Relaxed structures from a DFT study of these cases:
- (ethylcyclopentadienyl)(pyrrolyl)ruthenium adsorbed on a full inhibitor layer of acetic acid (bound by AcOH + OH* → C2H3O2* + H2O; 3.4 per nm²) on amorphous SiO2 with 4.1 OH per nm²
- the reaction O-H* + Ru(EtCp)(NC4H4) → O-Ru(EtCp)* + pyrrole (Ru(EtCp)(NC4H4) = (ethylcyclopentadienyl)(pyrrolyl)ruthenium) at a full inhibitor layer of acetic acid (bound by AcOH + OH* → C2H3O2* + H2O; 3.4 per nm²) on amorphous SiO2 with 4.1 OH per nm²
- the reaction [C2H3O2]* + Ru(EtCp)(NC4H4) → EtCp* + [C2H3O2]Ru(NC4H4) (Ru(EtCp)(NC4H4) = (ethylcyclopentadienyl)(pyrrolyl)ruthenium) at a full inhibitor layer of acetic acid (bound by AcOH + OH* → C2H3O2* + H2O; 3.4 per nm²) on amorphous SiO2 with 4.1 OH per nm²
- (ethylcyclopentadienyl)(pyrrolyl)ruthenium adsorbed on a full inhibitor layer of acetic acid (bound by AcOH + OH* → C2H3O2* + H2O; 3.4 per nm²), less one molecule per cell, on amorphous SiO2 with 4.1 OH per nm²
- the reaction O-H* + Ru(EtCp)(NC4H4) → O-Ru(EtCp)* + pyrrole (Ru(EtCp)(NC4H4) = (ethylcyclopentadienyl)(pyrrolyl)ruthenium) at a full inhibitor layer of acetic acid (bound by AcOH + OH* → C2H3O2* + H2O; 3.4 per nm²), less one molecule per cell, on amorphous SiO2 with 4.1 OH per nm²
- the reaction [C2H3O2]* + Ru(EtCp)(NC4H4) → EtCp* + [C2H3O2]Ru(NC4H4) (Ru(EtCp)(NC4H4) = (ethylcyclopentadienyl)(pyrrolyl)ruthenium) at a full inhibitor layer of acetic acid (bound by AcOH + OH* → C2H3O2* + H2O; 3.4 per nm²), less one molecule per cell, on amorphous SiO2 with 4.1 OH per nm²

They can include metastable forms and reference structures, such as a clean host or a free molecule. Learned potentials proposed many of the starting structures, and made any amorphous part.

A slab (C10H22O65Si29), relaxed in r2SCAN+rVV10 with the first 34 atoms held:
126
Lattice="12.0481 0 0 -0.1842 12.0409 0 0 0 27.5" pbc="T T F"
H 6.495 8.504 6
H 1.397 2.37 6.221
H 5.891 4.253 6.189
H 11.44 11.547 6.235
O 0.269 11.591 6.618
O 0.771 2.226 6.933
O 8.161 3.645 7.092
H 10.633 4.226 7.212
Si 6.606 3.958 7.436
Si 6.571 8.685 7.449
Si 0.771 0.764 7.654
O 7.192 10.182 7.743
H 2.94 4.14 7.884
Si 9.444 3.98 8.027
O 5.941 2.668 8.148
O 7.549 7.546 8.092
O 5.076 8.57 8.086
O 2.237 0.405 8.21
O 6.488 5.182 8.481
O 9.145 0.083 8.704
O 11.695 0.874 8.784
O 9.067 5.368 8.81
O 3.884 10.753 8.875
O 9.703 2.679 8.951
Si 7.654 6.183 8.968
Si 7.948 10.878 9
Si 3.326 0.06 9.347
Si 10.2 1.178 9.301
Si 4.285 9.267 9.312
O 8.806 9.659 9.647
O 2.968 8.441 9.835
O 6.863 11.426 10.101
O 5.329 9.28 10.562
O 2.308 11.819 10.685
Si 3 4.299 9.33
O 2.992 5.893 9.475
O 4.472 1.165 9.662
Si 5.352 2.523 9.657
O 4.371 3.75 9.986
O 1.794 3.579 10.14
O 7.305 6.467 10.512
Si 2.842 7.026 10.587
O 6.538 2.654 10.768
O 10.334 1.103 10.909
Si 9.207 9.485 11.212
O 1.408 6.786 11.313
O 10.696 10.002 11.476
O 11.742 3.275 11.572
O 4.134 7.037 11.584
Si 1.315 3.31 11.668
O 9.017 7.975 11.729
Si 7.11 11.49 11.711
O 9.046 3.18 11.775
Si 10.46 2.37 11.925
Si 7.684 7.079 11.947
Si 4.984 8.394 11.925
Si 7.594 2.474 11.975
Si 2.004 0.289 12.135
O 7.9 0.891 12.069
O 8.201 10.385 12.091
O 1.974 1.921 12.216
O 0.311 11.823 12.307
O 6.423 7.943 12.521
O 1.736 4.57 12.624
Si 1.207 6.104 12.786
Si 11.427 10.616 12.778
O 5.885 11.266 12.753
O 4.02 9.242 12.906
O 8.06 5.905 12.976
O 2.762 11.591 13.225
O 10.735 1.829 13.423
O 11.74 6.077 13.405
O 0.235 9.377 13.357
O 7.055 2.868 13.46
O 1.945 7.222 13.719
O 10.338 11.246 13.833
Si 3.356 10.279 13.964
Si 10.225 0.69 14.429
Si 1.147 8.491 14.36
Si 5.886 11.385 14.388
Si 8.534 5.73 14.502
O 9.132 4.252 14.689
O 6.122 0.883 14.82
O 8.689 1.045 14.774
Si 7.336 1.941 14.768
Si 11.274 6.526 14.907
O 9.688 6.822 14.891
O 2.283 9.495 14.903
O 7.159 10.488 14.946
O 4.528 10.758 14.961
O 0.962 0.161 15.281
O 7.147 6.077 15.342
O 0.074 7.831 15.402
H 9.396 3.942 15.581
O 1.592 4.971 15.558
H 9.508 9.723 15.731
O 10.94 0.741 15.922
O 11.477 5.32 16.027
C 0.152 0.305 16.161
O 7.219 2.784 16.173
C 0.619 4.702 16.218
C 7.614 10.556 16.225
H 8.349 8.567 16.326
C 8.718 9.584 16.47
H 4.91 5.37 16.57
C 6.956 5.914 16.668
H 5.183 7.095 16.66
C 5.527 6.134 17.048
O 7.156 11.322 17.036
O 9.277 2.98 17.051
C 8.097 2.769 17.21
H 11.737 3.049 17.169
H 1.482 3.125 17.345
C 0.556 3.693 17.315
O 7.853 5.614 17.417
H 9.101 9.699 17.48
C 0.378 0.011 17.608
H 1.248 11.866 17.787
H 11.661 11.165 17.873
H 5.412 6.094 18.127
H 0.007 0.829 18.224
H 0.402 4.211 18.264
H 7.159 1.403 18.489
C 7.444 2.459 18.508
H 6.532 3.047 18.613
H 8.128 2.653 19.328

A slab (C19H33NO64RuSi29), relaxed in r2SCAN+rVV10 with the first 34 atoms held:
147
Lattice="12.0481 0 0 -0.1842 12.0409 0 0 0 30" pbc="T T F"
H 6.495 8.504 6
H 1.397 2.37 6.221
H 5.891 4.253 6.189
H 11.44 11.547 6.235
O 0.269 11.591 6.618
O 0.771 2.226 6.933
O 8.161 3.645 7.092
H 10.633 4.226 7.212
Si 6.606 3.958 7.436
Si 6.571 8.685 7.449
Si 0.771 0.764 7.654
O 7.192 10.182 7.744
H 2.94 4.14 7.884
Si 9.444 3.98 8.027
O 5.941 2.668 8.148
O 7.549 7.546 8.092
O 5.076 8.57 8.086
O 2.237 0.405 8.21
O 6.488 5.182 8.481
O 9.145 0.083 8.704
O 11.695 0.874 8.784
O 9.067 5.368 8.81
O 3.884 10.753 8.875
O 9.703 2.679 8.951
Si 7.654 6.183 8.968
Si 7.948 10.878 9.001
Si 3.326 0.06 9.346
Si 10.2 1.178 9.301
Si 4.285 9.267 9.312
O 8.806 9.659 9.647
O 2.968 8.441 9.835
O 6.863 11.426 10.101
O 5.329 9.28 10.562
O 2.308 11.819 10.685
Si 2.999 4.301 9.334
O 2.996 5.896 9.478
O 4.472 1.164 9.662
Si 5.357 2.521 9.662
O 4.37 3.747 9.987
O 1.788 3.611 10.164
O 7.3 6.473 10.515
Si 2.851 7.028 10.59
O 6.535 2.652 10.782
O 10.337 1.089 10.906
Si 9.217 9.472 11.206
O 1.425 6.804 11.334
O 10.716 9.985 11.424
O 11.744 3.253 11.603
O 4.142 7.036 11.588
Si 1.311 3.318 11.689
O 9.013 7.963 11.738
Si 7.117 11.471 11.711
O 9.056 3.155 11.769
Si 4.974 8.408 11.92
Si 10.464 2.333 11.956
Si 7.607 2.456 11.98
Si 7.663 7.09 11.955
Si 2.012 0.305 12.13
O 7.893 0.873 12.075
O 8.214 10.372 12.083
O 2.003 1.935 12.214
O 0.317 11.857 12.323
O 6.41 7.974 12.526
O 1.727 4.576 12.664
Si 11.439 10.61 12.728
O 5.893 11.224 12.748
Si 1.198 6.116 12.793
O 3.978 9.244 12.879
O 7.936 5.92 13.023
O 0.338 9.389 13.22
O 2.755 11.62 13.246
O 10.736 1.77 13.434
O 11.73 6.095 13.392
O 7.091 2.842 13.479
O 1.93 7.185 13.793
O 10.342 11.193 13.773
Si 3.359 10.29 13.952
H 5.625 4.806 14.086
Si 1.142 8.528 14.328
H 5.137 6.459 14.422
Si 5.915 11.341 14.385
Si 10.29 0.619 14.49
O 9.316 4.275 14.514
Si 8.57 5.696 14.487
O 6.153 0.841 14.811
O 8.73 1.002 14.797
Si 7.381 1.881 14.769
O 9.662 6.87 14.808
C 5.241 5.466 14.865
Si 11.249 6.6 14.87
O 2.271 9.53 14.895
O 7.178 10.433 14.936
O 4.545 10.727 14.945
H 1.087 2.144 14.982
H 4.274 5.115 15.214
O -0.017 7.968 15.318
H 9.493 3.882 15.402
C 1.891 2.186 15.702
O 7.481 5.87 15.693
H 9.525 9.681 15.717
O 11.149 0.526 15.814
H 2.406 0.029 15.998
C 6.191 5.543 16.015
O 11.661 5.51 16.018
C 2.592 1.063 16.242
O 7.237 2.754 16.154
H 2.029 4.369 16.182
C 7.635 10.515 16.219
C 2.388 3.363 16.332
H 8.372 8.542 16.384
C 8.75 9.562 16.475
H 11.122 1.016 16.689
O 9.274 3.268 16.931
O 7.161 11.282 17.018
C 3.531 1.539 17.214
C 8.119 2.963 17.151
O 5.909 5.388 17.169
C 3.392 2.966 17.268
C 11.834 5.863 17.348
H 5.439 0.664 17.428
H 3.662 10.781 17.422
H 9.152 9.732 17.47
H 10.276 7.276 17.614
Ru 1.516 2.043 17.831
H 9.757 5.61 17.807
H 3.956 3.634 17.902
O 0.86 5.783 17.861
C 4.508 0.725 18
C 10.571 6.304 18.019
N 11.507 1.489 18.26
C 3.858 11.354 18.328
H 11.154 3.59 18.375
C 7.531 2.795 18.502
H 7.251 1.746 18.623
H 6.621 3.392 18.57
C 11.74 2.768 18.743
H 0.131 11.628 18.768
H 4.74 1.266 18.923
H 4.625 10.822 18.892
H 2.94 11.375 18.921
C 0.319 0.65 18.953
H 10.733 6.4 19.089
H 8.25 3.083 19.263
C 0.69 2.75 19.752
C 1.091 1.39 19.891
H 1.063 3.603 20.296
H 1.825 0.993 20.574

A slab (C19H33NO64RuSi29), relaxed in r2SCAN+rVV10 with the first 34 atoms held:
147
Lattice="12.0481 0 0 -0.1842 12.0409 0 0 0 30" pbc="T T F"
H 6.495 8.504 6
H 1.397 2.37 6.221
H 5.891 4.253 6.189
H 11.44 11.547 6.235
O 0.269 11.591 6.618
O 0.771 2.226 6.933
O 8.161 3.645 7.092
H 10.633 4.226 7.212
Si 6.606 3.958 7.436
Si 6.571 8.685 7.449
Si 0.771 0.764 7.654
O 7.192 10.182 7.744
H 2.94 4.14 7.884
Si 9.444 3.98 8.027
O 5.941 2.668 8.148
O 7.549 7.546 8.092
O 5.076 8.57 8.086
O 2.237 0.405 8.21
O 6.488 5.182 8.481
O 9.145 0.083 8.704
O 11.695 0.874 8.784
O 9.067 5.368 8.81
O 3.884 10.753 8.875
O 9.703 2.679 8.951
Si 7.654 6.183 8.968
Si 7.948 10.878 9.001
Si 3.326 0.06 9.346
Si 10.2 1.178 9.301
Si 4.285 9.267 9.312
O 8.806 9.659 9.647
O 2.968 8.441 9.835
O 6.863 11.426 10.101
O 5.329 9.28 10.562
O 2.308 11.819 10.685
Si 3.001 4.301 9.326
O 3.009 5.895 9.464
O 4.471 1.164 9.663
Si 5.35 2.523 9.653
O 4.367 3.748 9.988
O 1.79 3.586 10.133
O 7.323 6.459 10.522
Si 2.844 7.023 10.579
O 6.542 2.665 10.748
O 10.334 1.104 10.908
Si 9.204 9.496 11.218
O 1.404 6.772 11.286
O 10.683 10.04 11.498
O 11.742 3.278 11.566
O 4.131 7.036 11.585
Si 1.313 3.316 11.661
O 9.018 7.984 11.74
Si 7.105 11.495 11.709
O 9.045 3.188 11.761
Si 10.456 2.373 11.924
Si 4.975 8.399 11.923
Si 7.593 2.484 11.958
Si 7.685 7.088 11.958
Si 2.01 0.294 12.135
O 7.884 0.901 12.061
O 8.197 10.394 12.094
O 1.979 1.926 12.208
O 0.323 11.833 12.364
O 6.413 7.947 12.516
O 1.749 4.574 12.615
O 5.874 11.257 12.735
Si 1.211 6.109 12.768
Si 11.402 10.639 12.815
O 3.994 9.252 12.881
O 8.013 5.937 13.035
O 2.751 11.615 13.258
O 10.725 1.841 13.416
O 7.025 2.899 13.427
O 11.749 6.071 13.388
O 0.192 9.381 13.383
O 1.947 7.252 13.675
H 5.373 5.227 13.897
O 10.362 11.293 13.893
Si 3.362 10.278 13.962
Si 1.135 8.494 14.354
Si 5.893 11.382 14.372
Si 10.217 0.743 14.484
Si 8.533 5.719 14.546
O 8.651 1.091 14.738
Si 7.294 1.959 14.731
O 9.143 4.23 14.67
H 4.081 6.136 14.742
O 6.083 0.897 14.763
C 5.035 5.63 14.855
Si 11.303 6.49 14.905
O 9.72 6.781 14.913
O 2.262 9.518 14.888
O 7.183 10.526 14.926
O 4.538 10.75 14.947
C 6.062 6.562 15.402
O 0.103 7.792 15.405
H 9.433 3.911 15.542
H 4.925 4.778 15.53
O 1.656 5.068 15.506
O 7.299 5.969 15.58
O 5.889 7.703 15.722
H 9.453 9.616 15.717
O 10.975 0.865 15.908
O 11.529 5.259 15.998
O 7.103 2.819 16.12
C 0.713 4.71 16.172
C 7.637 10.607 16.211
H 1.575 12.02 16.215
H 4.306 0.99 16.42
H 8.219 8.603 16.446
H 10.516 1.446 16.531
C 8.687 9.589 16.491
H 0.483 2.694 16.7
O 7.205 11.422 16.989
C 2.226 0.413 17.085
O 9.115 2.87 17.107
C 3.548 0.936 17.186
C 7.899 2.866 17.202
C 0.741 3.634 17.197
H 2.675 8.761 17.334
H 5.198 9.644 17.319
H 9.12 9.76 17.472
H 1.747 3.525 17.594
H 0.012 3.81 17.985
H 0.475 8.152 18.126
C 3.187 9.2 18.176
C 4.533 9.675 18.165
H 0.165 9.878 18.276
C 1.63 0.604 18.366
N 3.793 1.439 18.452
H 6.39 2.156 18.517
C 7.131 2.958 18.469
H 6.564 3.892 18.462
Ru 3.179 11.328 18.581
H 0.624 0.347 18.661
C 0.225 8.942 18.836
C 2.628 1.227 19.171
H 11.286 8.717 19.244
H 7.802 2.936 19.322
C 2.628 9.431 19.476
C 4.818 10.207 19.457
H 5.746 10.672 19.754
C 1.261 9.044 19.948
H 2.55 1.556 20.196
C 3.65 10.053 20.267
H 1.331 8.078 20.465
H 0.934 9.766 20.702
H 3.543 10.36 21.297

A slab (C19H33NO64RuSi29), relaxed in r2SCAN+rVV10 with the first 34 atoms held:
147
Lattice="12.0481 0 0 -0.1842 12.0409 0 0 0 30" pbc="T T F"
H 6.495 8.504 6
H 1.397 2.37 6.221
H 5.891 4.253 6.189
H 11.44 11.547 6.235
O 0.269 11.591 6.618
O 0.771 2.226 6.933
O 8.161 3.645 7.092
H 10.633 4.226 7.212
Si 6.606 3.958 7.436
Si 6.571 8.685 7.449
Si 0.771 0.764 7.654
O 7.192 10.182 7.744
H 2.94 4.14 7.884
Si 9.444 3.98 8.027
O 5.941 2.668 8.148
O 7.549 7.546 8.092
O 5.076 8.57 8.086
O 2.237 0.405 8.21
O 6.488 5.182 8.481
O 9.145 0.083 8.704
O 11.695 0.874 8.784
O 9.067 5.368 8.81
O 3.884 10.753 8.875
O 9.703 2.679 8.951
Si 7.654 6.183 8.968
Si 7.948 10.878 9.001
Si 3.326 0.06 9.346
Si 10.2 1.178 9.301
Si 4.285 9.267 9.312
O 8.806 9.659 9.647
O 2.968 8.441 9.835
O 6.863 11.426 10.101
O 5.329 9.28 10.562
O 2.308 11.819 10.685
Si 3.003 4.3 9.328
O 2.997 5.895 9.471
O 4.468 1.165 9.66
Si 5.352 2.521 9.657
O 4.373 3.752 9.985
O 1.794 3.586 10.137
O 7.309 6.461 10.52
Si 2.841 7.024 10.584
O 6.53 2.64 10.772
O 10.333 1.103 10.904
Si 9.203 9.48 11.218
O 1.409 6.786 11.312
O 11.735 3.285 11.549
O 10.681 10.021 11.504
O 4.133 7.035 11.584
O 9.035 3.188 11.739
Si 1.304 3.318 11.661
O 9.008 7.968 11.737
Si 7.114 11.487 11.708
Si 10.449 2.379 11.912
Si 4.971 8.402 11.916
Si 7.599 2.464 11.971
Si 7.666 7.083 11.961
Si 2 0.298 12.131
O 7.905 0.882 12.076
O 8.192 10.374 12.093
O 1.97 1.928 12.207
O 0.316 11.832 12.352
O 6.405 7.962 12.524
O 1.74 4.571 12.623
O 5.88 11.248 12.734
Si 1.212 6.106 12.786
Si 11.403 10.635 12.814
O 3.982 9.25 12.874
O 7.961 5.933 13.046
O 2.748 11.623 13.256
O 10.707 1.855 13.398
O 11.75 6.082 13.404
O 0.23 9.385 13.358
O 7.067 2.853 13.457
O 1.957 7.226 13.717
Si 3.355 10.285 13.949
O 10.362 11.285 13.891
H 5.6 4.773 14.176
H 5.069 6.436 14.344
Si 1.147 8.495 14.35
Si 5.92 11.355 14.369
Si 10.307 0.759 14.511
Si 8.52 5.766 14.552
O 9.131 4.284 14.696
O 6.164 0.848 14.804
O 8.737 1.089 14.846
Si 7.362 1.931 14.774
O 9.692 6.87 14.835
C 5.187 5.494 14.885
Si 11.267 6.542 14.898
O 2.274 9.519 14.896
O 7.189 10.452 14.918
O 4.551 10.73 14.931
H 4.22 5.158 15.251
O 0.088 7.833 15.4
H 9.322 3.975 15.61
O 1.522 4.919 15.635
O 7.39 6.11 15.681
H 9.503 9.723 15.728
O 11.201 0.995 15.803
O 11.414 5.36 16.043
C 6.128 5.7 16.027
O 7.107 2.832 16.117
C 7.588 10.515 16.221
C 0.527 4.703 16.285
H 11.621 0.316 16.418
H 8.397 8.58 16.462
C 8.742 9.617 16.501
H 4.039 11.803 16.79
H 0.013 2.776 16.927
H 3.021 2.148 17.013
O 7.025 11.22 17.023
C 7.842 2.971 17.246
O 9.009 3.292 17.208
O 5.856 5.582 17.188
H 0.995 9.733 17.212
C 0.388 3.702 17.378
H 4.787 9.648 17.366
H 9.149 9.832 17.486
C 3.969 0.252 17.713
N 0.014 11.575 17.71
C 3.331 1.521 17.835
H 1.356 3.508 17.828
C 0.682 10.399 17.999
H 11.705 4.027 18.115
H 3.428 9.11 18.348
H 6.643 1.703 18.431
C 4.489 9.368 18.377
C 7.042 2.72 18.473
H 6.191 3.403 18.474
H 5.052 8.476 18.656
Ru 1.887 12.033 18.763
C 11.954 0.132 18.924
H 11.389 1.051 18.955
C 4.038 11.779 19.022
C 3.181 1.81 19.223
H 7.651 2.864 19.36
C 0.802 10.23 19.404
C 4.745 10.505 19.359
H 5.821 10.718 19.38
H 2.746 2.7 19.65
H 1.255 9.395 19.913
C 3.723 0.707 19.954
C 0.188 11.37 19.998
H 4.464 10.204 20.372
H 3.766 0.618 21.03
H 0.077 11.575 21.05

A slab (C8H20O64Si29), relaxed in r2SCAN+rVV10 with the first 34 atoms held:
121
Lattice="12.0481 0 0 -0.1842 12.0409 0 0 0 27.5" pbc="T T F"
H 6.495 8.504 6
H 1.397 2.37 6.221
H 5.891 4.253 6.189
H 11.44 11.547 6.235
O 0.269 11.591 6.618
O 0.771 2.226 6.933
O 8.161 3.645 7.092
H 10.633 4.226 7.212
Si 6.606 3.958 7.436
Si 6.571 8.685 7.449
Si 0.771 0.764 7.654
O 7.192 10.182 7.743
H 2.94 4.14 7.884
Si 9.444 3.98 8.027
O 5.941 2.668 8.148
O 7.549 7.546 8.092
O 5.076 8.57 8.086
O 2.237 0.405 8.21
O 6.488 5.182 8.481
O 9.145 0.083 8.704
O 11.695 0.874 8.784
O 9.067 5.368 8.81
O 3.884 10.753 8.875
O 9.703 2.679 8.951
Si 7.654 6.183 8.968
Si 7.948 10.878 9
Si 3.326 0.06 9.347
Si 10.2 1.178 9.301
Si 4.285 9.267 9.312
O 8.806 9.659 9.647
O 2.968 8.441 9.835
O 6.863 11.426 10.101
O 5.329 9.28 10.562
O 2.308 11.819 10.685
Si 3.003 4.297 9.328
O 2.999 5.891 9.477
O 4.47 1.164 9.662
Si 5.354 2.52 9.658
O 4.373 3.748 9.988
O 1.794 3.573 10.129
O 7.308 6.464 10.519
Si 2.843 7.025 10.587
O 6.537 2.642 10.77
O 10.34 1.101 10.905
Si 9.2 9.478 11.215
O 1.413 6.789 11.313
O 10.686 10.01 11.483
O 11.741 3.282 11.565
O 4.135 7.04 11.586
Si 1.312 3.315 11.659
O 9.008 7.968 11.738
Si 7.109 11.486 11.712
O 9.045 3.179 11.753
Si 10.459 2.372 11.92
Si 4.972 8.407 11.921
Si 7.602 2.463 11.972
Si 7.667 7.083 11.96
Si 2.005 0.294 12.131
O 7.909 0.882 12.073
O 8.195 10.378 12.092
O 1.968 1.923 12.209
O 0.32 11.82 12.354
O 6.408 7.964 12.523
O 1.76 4.571 12.606
O 5.879 11.26 12.744
Si 1.225 6.102 12.787
Si 11.415 10.608 12.791
O 3.992 9.256 12.885
O 7.966 5.928 13.036
O 0.234 9.363 13.347
O 2.747 11.622 13.258
O 10.732 1.821 13.403
O 11.759 6.073 13.393
O 7.067 2.857 13.456
O 1.969 7.224 13.716
O 10.368 11.251 13.874
Si 3.359 10.289 13.962
H 5.598 4.786 14.106
H 5.132 6.464 14.301
Si 1.152 8.485 14.355
Si 5.905 11.37 14.385
Si 10.268 0.713 14.475
Si 8.545 5.723 14.53
O 9.19 4.251 14.614
O 6.153 0.868 14.809
O 8.729 1.081 14.821
Si 7.356 1.937 14.776
C 5.203 5.508 14.823
O 9.705 6.831 14.845
Si 11.283 6.517 14.894
O 2.264 9.525 14.893
O 7.173 10.462 14.919
O 4.537 10.752 14.951
H 4.218 5.203 15.167
O 0.088 7.818 15.393
H 9.395 3.916 15.519
O 1.552 4.904 15.495
O 7.419 6.006 15.676
H 9.42 9.535 15.692
O 11.086 0.861 15.867
H 11.832 0.279 16.018
O 11.468 5.322 16.025
C 6.129 5.652 15.986
O 7.163 2.829 16.134
C 0.596 4.669 16.195
C 7.605 10.52 16.217
H 8.233 8.521 16.481
C 8.675 9.52 16.487
H 11.862 2.891 17.015
O 7.135 11.295 17.009
O 9.157 3.242 17.073
O 5.827 5.531 17.139
C 7.98 2.991 17.205
C 0.533 3.666 17.291
H 1.515 3.233 17.452
H 9.126 9.711 17.457
H 0.158 4.133 18.202
C 7.26 2.857 18.495
H 6.43 3.564 18.503
H 6.842 1.85 18.558
H 7.936 3.045 19.323

A slab (C8H20O64Si29), relaxed in r2SCAN+rVV10 with the first 34 atoms held:
121
Lattice="12.0481 0 0 -0.1842 12.0409 0 0 0 27.5" pbc="T T F"
H 6.495 8.504 6
H 1.397 2.37 6.221
H 5.891 4.253 6.189
H 11.44 11.547 6.235
O 0.269 11.591 6.618
O 0.771 2.226 6.933
O 8.161 3.645 7.092
H 10.633 4.226 7.212
Si 6.606 3.958 7.436
Si 6.571 8.685 7.449
Si 0.771 0.764 7.654
O 7.192 10.182 7.743
H 2.94 4.14 7.884
Si 9.444 3.98 8.027
O 5.941 2.668 8.148
O 7.549 7.546 8.092
O 5.076 8.57 8.086
O 2.237 0.405 8.21
O 6.488 5.182 8.481
O 9.145 0.083 8.704
O 11.695 0.874 8.784
O 9.067 5.368 8.81
O 3.884 10.753 8.875
O 9.703 2.679 8.951
Si 7.654 6.183 8.968
Si 7.948 10.878 9
Si 3.326 0.06 9.347
Si 10.2 1.178 9.301
Si 4.285 9.267 9.312
O 8.806 9.659 9.647
O 2.968 8.441 9.835
O 6.863 11.426 10.101
O 5.329 9.28 10.562
O 2.308 11.819 10.685
Si 3.01 4.296 9.326
O 3.031 5.892 9.449
O 4.47 1.161 9.657
Si 5.353 2.515 9.655
O 4.374 3.742 9.99
O 1.797 3.601 10.145
O 7.314 6.452 10.524
Si 2.862 7.018 10.561
O 6.532 2.63 10.765
O 10.322 1.095 10.904
O 1.409 6.791 11.246
Si 9.198 9.479 11.22
O 11.719 3.278 11.523
O 10.673 10.019 11.52
O 4.138 7.028 11.577
O 9.022 3.179 11.746
Si 1.285 3.312 11.659
O 9.009 7.965 11.738
Si 7.099 11.476 11.713
Si 10.438 2.374 11.909
Si 4.972 8.399 11.917
Si 7.587 2.452 11.974
Si 7.673 7.076 11.964
Si 1.991 0.285 12.135
O 7.892 0.871 12.089
O 8.178 10.363 12.093
O 1.948 1.921 12.206
O 0.308 11.813 12.36
O 6.404 7.947 12.523
O 1.682 4.581 12.626
Si 1.159 6.126 12.704
O 5.862 11.229 12.733
Si 11.382 10.633 12.839
O 3.978 9.231 12.879
O 7.986 5.933 13.053
O 11.675 6.167 13.257
O 2.732 11.596 13.254
O 10.711 1.861 13.396
O 7.037 2.851 13.449
O 0.178 9.372 13.411
O 1.909 7.183 13.7
O 10.334 11.302 13.896
Si 3.341 10.263 13.96
H 5.597 4.743 14.12
H 5.102 6.42 14.277
Si 1.116 8.464 14.366
Si 5.893 11.339 14.374
Si 10.29 0.772 14.509
Si 8.51 5.698 14.561
O 9.091 4.203 14.692
O 6.145 0.839 14.78
Si 7.33 1.927 14.768
C 5.186 5.475 14.818
Si 11.295 6.453 14.823
O 8.728 1.123 14.853
O 9.717 6.737 14.934
O 2.264 9.469 14.886
O 7.165 10.442 14.916
O 4.526 10.722 14.944
H 4.205 5.156 15.16
O 0.08 7.737 15.4
H 9.205 3.881 15.621
O 11.773 5.089 15.596
O 7.374 6.043 15.682
H 9.464 9.638 15.744
O 11.21 0.861 15.816
C 6.096 5.651 15.989
O 7.042 2.814 16.118
H 11.429 1.722 16.211
C 7.586 10.518 16.217
H 8.285 8.536 16.429
C 8.683 9.551 16.5
C 11.673 4.545 16.835
O 11.909 3.376 16.985
O 7.089 11.284 17.001
O 5.79 5.52 17.139
C 7.769 2.996 17.239
O 8.922 3.371 17.189
H 9.084 9.725 17.494
H 10.255 5.852 17.714
C 11.267 5.492 17.917
H 11.931 6.358 17.929
H 6.678 1.678 18.46
C 7.005 2.72 18.479
H 6.113 3.349 18.482
H 11.278 4.984 18.876
H 7.617 2.916 19.353
